Relaxed point defects in Ce3La6N10 (R-3m)

Each is one defect in a periodic cell, named by the atoms that it adds and removes. Nearby atoms may have rearranged, and its site needn't be the most stable one. Unless it was free, the lattice is the bulk crystal's, which may come from another functional.

One interstitial He atom (Ce9HeLa18N30), relaxed in r2SCAN with the lattice free:
58
Lattice="-5.6496 3.2626 0.0018 -11.3001 -0.0014 0.002 -0.0044 -2.17 27.2432" pbc="T T T"
N -15.06 2.177 1.156
N -11.293 2.178 1.156
N -7.526 2.178 1.155
La -13.177 1.091 3.014
La -9.411 1.091 3.014
La -5.644 1.091 3.013
N -11.293 0.002 4.202
N -7.526 0.002 4.201
N -3.76 0.003 4.201
La -15.061 2.179 6.089
La -11.295 2.18 6.088
La -7.528 2.18 6.086
N -13.177 1.09 7.271
N -9.41 1.092 7.27
N -5.645 1.092 7.27
La -11.296 0.005 9.158
La -7.529 0.006 9.157
La -3.762 0.006 9.156
N -15.061 2.179 10.297
N -11.295 2.18 10.297
N -7.528 2.18 10.311
Ce -13.179 1.099 12.103
Ce -9.417 1.091 12.102
Ce -5.641 1.091 12.102
N -11.264 0.023 12.642
N -7.529 -0.03 12.641
N -3.793 0.024 12.64
He -1.879 -1.082 13.583
N -13.179 1.128 14.528
N -9.443 1.075 14.528
N -5.614 1.076 14.527
Ce -11.29 0.007 15.067
Ce -7.528 -0.001 15.066
Ce -3.767 0.008 15.066
N -9.412 -1.082 16.872
N -5.646 -1.082 16.872
N -1.879 -1.081 16.856
La -13.178 1.092 18.012
La -9.411 1.093 18.012
La -5.645 1.093 18.011
N -11.297 0.006 19.899
N -7.53 0.008 19.898
N -3.763 0.007 19.898
La -9.413 -1.082 21.081
La -5.646 -1.082 21.08
La -1.879 -1.081 21.081
N -13.181 1.095 22.968
N -9.414 1.096 22.967
N -5.647 1.096 22.966
La -11.297 0.007 24.156
La -7.53 0.007 24.155
La -3.764 0.008 24.154
N -9.414 -1.08 26.013
N -5.648 -1.079 26.013
N -1.881 -1.079 26.012
Ce -11.298 -2.168 27.206
Ce -7.531 -2.167 27.205
Ce -3.764 -2.167 27.205
